Relaxed structures: P2/c ScTaO4(110) on I-42d CuGaS2(110)

2 cells of ScTaO4(110) on 2 of CuGaS2(110), with [1-10] along [1-10]; the film is strained by +2.8% and +0.5% in the plane and −1.4% along its normal. The learned potential PET-MAD placed the film on the substrate, for up to three pairs of terminations. DFT then relaxed up to 6 Å on each side of the interface, with the rest of the substrate held and the rest of the film rigid, and the same atoms of each slab alone.

The interface (24 Cu, 24 Ga, 80 O, 48 S, 20 Sc and 20 Ta atoms), relaxed in r2SCAN+rVV10:
216
Lattice="4.3727 6.0972 0 -8.5019 6.0972 0 0 0 53.76" pbc="T T F"
S -3.189 2.337 6.651
S -5.254 8.434 6.651
S -7.486 5.406 6.976
S -1.048 5.406 6.976
Cu -1.369 3.237 7.505
Ga -5.573 6.471 7.496
Ga 0.864 6.471 7.496
Cu -3.434 9.334 7.505
Cu -6.149 8.968 8.673
Cu 0.289 8.968 8.673
Ga -2.126 6.092 8.848
Ga 4.312 6.092 8.848
S 0.088 2.283 8.883
S -4.242 5.25 8.851
S 2.195 5.25 8.851
S -1.976 8.38 8.883
S -3.174 2.287 10.717
Ga -1.013 3.061 10.727
S -7.455 5.346 10.734
S -1.018 5.346 10.734
Cu -5.294 6.093 10.713
Cu 1.143 6.093 10.713
S -5.239 8.384 10.717
Ga -3.078 9.158 10.727
Cu 0 0 12.603
S 0.029 2.285 12.605
Ga -4.251 3.049 12.603
Ga 2.186 3.049 12.603
S -4.22 5.337 12.602
S 2.218 5.337 12.602
Cu -2.065 6.097 12.603
S -2.035 8.382 12.605
S -3.187 2.288 14.481
Cu -1.032 3.049 14.479
S -1.003 5.334 14.477
Ga -5.283 6.097 14.479
Ga 1.154 6.097 14.479
S -5.252 8.385 14.481
Cu -3.097 9.146 14.479
S -3.067 11.431 14.477
Ga 0 0 16.355
S 0.031 2.288 16.353
Cu -4.251 3.049 16.355
Cu 2.186 3.049 16.355
S -4.221 5.334 16.357
S 2.216 5.334 16.357
Ga -2.065 6.097 16.355
S -2.033 8.385 16.353
Ga -1.032 3.049 18.231
S -7.438 5.337 18.232
S -1.001 5.337 18.232
Cu -5.283 6.097 18.231
Cu 1.154 6.097 18.231
S -5.254 8.382 18.229
S 1.183 8.382 18.229
Ga -3.097 9.146 18.231
Cu 0 0 20.106
S 0.029 2.285 20.108
Ga -4.251 3.049 20.106
Ga 2.186 3.049 20.106
S -4.22 5.337 20.105
S 2.218 5.337 20.105
Cu -2.065 6.097 20.106
S -2.035 8.382 20.108
S -3.187 2.288 21.984
Cu -1.032 3.049 21.982
S -1.003 5.334 21.98
Ga -5.283 6.097 21.982
Ga 1.154 6.097 21.982
S -5.252 8.385 21.984
Cu -3.097 9.146 21.982
S -3.067 11.431 21.98
Cu 2.156 3.06 23.837
S -2.013 8.373 23.827
Ga -0.004 0.006 23.859
S 0.007 2.293 23.874
Cu -4.241 3.066 23.862
S -4.223 5.346 23.878
S 2.207 5.34 23.857
Ga -2.062 6.081 23.86
Ga -3.157 9.15 25.637
S -7.393 5.333 25.701
Cu 1.146 6.117 25.733
S -5.301 8.376 25.7
S -3.211 2.312 25.758
Ga -1.021 3.014 25.789
S -0.996 5.327 25.758
Cu -5.208 6.081 25.838
Cu -2.465 6.185 27.199
Cu -0.03 0.051 27.498
S -2.138 8.391 27.549
Ga 2.272 3.185 27.619
S 2.231 5.422 27.589
Ga 0.038 9.17 27.621
S 0.074 2.296 27.703
S -4.383 5.325 27.83
O -4.946 8.508 28.854
O 1.03 8.286 28.995
O -3.091 11.36 29.184
O -0.232 4.997 29.268
Sc -1.531 3.573 29.697
Ta 0.832 6.465 29.725
Sc -5.938 6.568 29.679
Ta -3.526 9.614 29.692
O -1.943 8.992 30.326
O -2.689 5.013 30.388
O 2.466 6.13 30.417
O -7.012 8.073 30.384
O -0.107 6.812 31.345
O -4.423 9.817 31.334
O -0.975 2.732 31.445
O -5.223 5.786 31.402
Ta 0.95 2.451 32.085
Sc 3.164 5.449 32.14
Ta -3.297 5.479 32.059
Sc -1.106 8.482 32.077
O -3.66 3.364 32.306
O 1.294 4.313 32.251
O -7.899 6.414 32.317
O -2.965 7.342 32.253
O -1.721 4.844 33.078
O 1.981 6.935 33.123
O -5.966 7.889 33.072
O -2.278 9.987 33.072
Ta -2.078 2.691 33.266
Ta -6.32 5.737 33.27
Sc 0.141 5.758 33.275
Sc -4.099 8.783 33.281
O -0.172 2.494 33.849
O -4.426 5.537 33.841
O -0.758 7.55 33.952
O -4.985 10.577 33.969
O -2.746 3.049 35
O -6.997 6.097 35
O 0.91 5.081 35.101
O -3.341 8.13 35.101
Sc 0.633 1.832 35.656
Sc -3.618 4.88 35.656
Ta 2.831 4.916 35.682
Ta -1.42 7.965 35.682
O -1.759 5.82 35.875
O 3.168 6.772 35.857
O -6.01 8.869 35.875
O -1.083 9.82 35.857
O -0.536 3.286 36.7
O -4.787 6.335 36.7
O 0.139 7.283 36.683
O -4.112 10.332 36.683
Sc -2.376 2.128 36.904
Ta -0.202 5.143 36.878
Sc -6.627 5.177 36.904
Ta -4.453 8.191 36.878
O 1.721 4.977 37.458
O -2.53 8.025 37.458
O -3.25 3.959 37.559
O -7.501 7.007 37.559
O -0.862 5.55 38.617
O -5.113 8.599 38.617
O -1.579 1.486 38.717
O -5.83 4.534 38.717
Ta 0.342 1.32 39.299
Sc 2.517 4.333 39.272
Ta -3.909 4.369 39.299
Sc -1.734 7.382 39.272
O 0.679 3.176 39.473
O -3.572 6.224 39.473
O 0.125 8.322 39.492
O -4.126 11.37 39.492
O -2.35 3.687 40.3
O 1.348 5.787 40.316
O -6.601 6.736 40.3
O -2.903 8.836 40.316
Sc -0.492 4.629 40.521
Ta 1.682 7.644 40.495
Sc -4.743 7.678 40.521
Ta -2.569 10.693 40.495
O -0.768 1.381 41.074
O -5.019 4.429 41.074
O -1.366 6.46 41.176
O -5.617 9.509 41.176
O 1.012 8.066 42.214
O -3.239 11.115 42.214
O 0.329 3.973 42.335
O -3.922 7.021 42.335
Sc 0.023 0.729 42.875
Sc -4.228 3.778 42.875
Ta 2.234 3.784 42.92
Ta -2.017 6.833 42.92
O -2.363 4.674 43.117
O 2.536 5.637 43.106
O -6.614 7.723 43.117
O -1.715 8.685 43.106
O -1.132 2.167 43.899
O -5.383 5.216 43.899
O -0.438 6.154 43.882
O -4.689 9.203 43.882
Ta -0.781 4.014 44.113
Ta -5.032 7.063 44.113
Sc 1.375 7.136 44.097
Sc -2.875 10.184 44.097
O 1.137 3.723 44.743
O -3.114 6.772 44.743
O 0.39 8.86 44.759
O -3.861 11.908 44.759
O -1.315 4.452 45.838
O -5.566 7.5 45.838
O 2.098 6.813 45.937
O -2.153 9.861 45.937
Ta 3.716 6.108 46.371
Ta -0.535 9.157 46.371
Sc 1.806 2.857 46.466
Sc -2.444 5.906 46.466
O 3.119 4.427 47.029
O -1.131 7.476 47.029
O 0.377 1.425 47.101
O -3.874 4.473 47.101

The strained slab of P2/c ScTaO4(110) alone (80 O, 20 Sc and 20 Ta atoms), relaxed in r2SCAN+rVV10:
120
Lattice="4.3727 6.0972 0 -8.5019 6.0972 0 0 0 32" pbc="T T F"
O -0.252 5.069 6.985
O -4.503 8.117 6.985
O 1.376 8.167 7.061
O -2.875 11.216 7.061
Sc -1.681 3.633 7.614
Sc -5.932 6.682 7.614
Ta 0.779 6.484 7.712
Ta -3.472 9.533 7.712
O 2.396 5.786 8.162
O -1.855 8.834 8.162
O 1.444 2.035 8.252
O -2.806 5.084 8.252
O -1.009 2.774 9.344
O -5.26 5.823 9.344
O -0.133 6.777 9.326
O -4.384 9.826 9.326
Ta 0.908 2.471 9.98
Ta -3.343 5.52 9.98
Sc 3.124 5.452 9.994
Sc -1.127 8.501 9.994
O -3.685 3.387 10.21
O 1.264 4.318 10.195
O -7.936 6.436 10.21
O -2.987 7.367 10.195
O -1.755 4.868 10.972
O 1.97 6.955 10.986
O -6.006 7.917 10.972
O -2.281 10.004 10.986
Ta -2.104 2.711 11.169
Ta -6.355 5.759 11.169
Sc 0.11 5.762 11.213
Sc -4.141 8.81 11.213
O -0.201 2.514 11.756
O -4.452 5.562 11.756
O -0.762 7.571 11.874
O -5.013 10.62 11.874
O -2.758 3.075 12.912
O -7.009 6.123 12.912
O 0.898 5.107 13.013
O -3.353 8.156 13.013
Sc 0.621 1.858 13.568
Sc -3.63 4.907 13.568
Ta 2.819 4.942 13.595
Ta -1.432 7.991 13.595
O -1.771 5.846 13.787
O 3.155 6.798 13.769
O -6.022 8.895 13.787
O -1.096 9.846 13.769
O -0.548 3.312 14.612
O -4.799 6.361 14.612
O 0.127 7.309 14.595
O -4.124 10.358 14.595
Sc -2.388 2.154 14.817
Sc -6.639 5.203 14.817
Ta -0.214 5.169 14.791
Ta -4.465 8.217 14.791
O 1.709 5.003 15.37
O -2.542 8.051 15.37
O -3.262 3.985 15.472
O -7.513 7.033 15.472
O -0.875 5.576 16.529
O -5.125 8.625 16.529
O -1.592 1.512 16.629
O -5.843 4.56 16.629
Ta 0.33 1.346 17.211
Ta -3.921 4.395 17.211
Sc 2.505 4.359 17.184
Sc -1.746 7.408 17.184
O 0.666 3.202 17.386
O -3.585 6.25 17.386
O 0.112 8.348 17.404
O -4.138 11.396 17.404
O -2.362 3.713 18.212
O 1.335 5.813 18.229
O -6.613 6.762 18.212
O -2.916 8.862 18.229
Sc -0.505 4.655 18.433
Sc -4.756 7.704 18.433
Ta 1.669 7.67 18.407
Ta -2.582 10.719 18.407
O -0.781 1.407 18.986
O -5.032 4.455 18.986
O -1.379 6.486 19.088
O -5.63 9.535 19.088
O 1 8.092 20.126
O -3.251 11.141 20.126
O 0.317 3.999 20.247
O -3.934 7.048 20.247
Sc 0.011 0.755 20.787
Sc -4.24 3.804 20.787
Ta 2.221 3.81 20.832
Ta -2.03 6.859 20.832
O -2.375 4.7 21.029
O 2.524 5.663 21.018
O -6.626 7.749 21.029
O -1.727 8.711 21.018
O -1.144 2.193 21.811
O -5.395 5.242 21.811
O -0.451 6.18 21.794
O -4.702 9.229 21.794
Ta -0.793 4.04 22.025
Ta -5.044 7.089 22.025
Sc 1.363 7.162 22.009
Sc -2.888 10.21 22.009
O 1.125 3.749 22.655
O -3.126 6.798 22.655
O 0.378 8.886 22.672
O -3.873 11.934 22.672
O -1.327 4.478 23.75
O -5.578 7.526 23.75
O 2.085 6.839 23.849
O -2.166 9.887 23.849
Ta 3.703 6.134 24.283
Ta -0.548 9.183 24.283
Sc 1.794 2.884 24.378
Sc -2.457 5.932 24.378
O 3.107 4.453 24.941
O -1.144 7.502 24.941
O 0.365 1.451 25.013
O -3.886 4.5 25.013
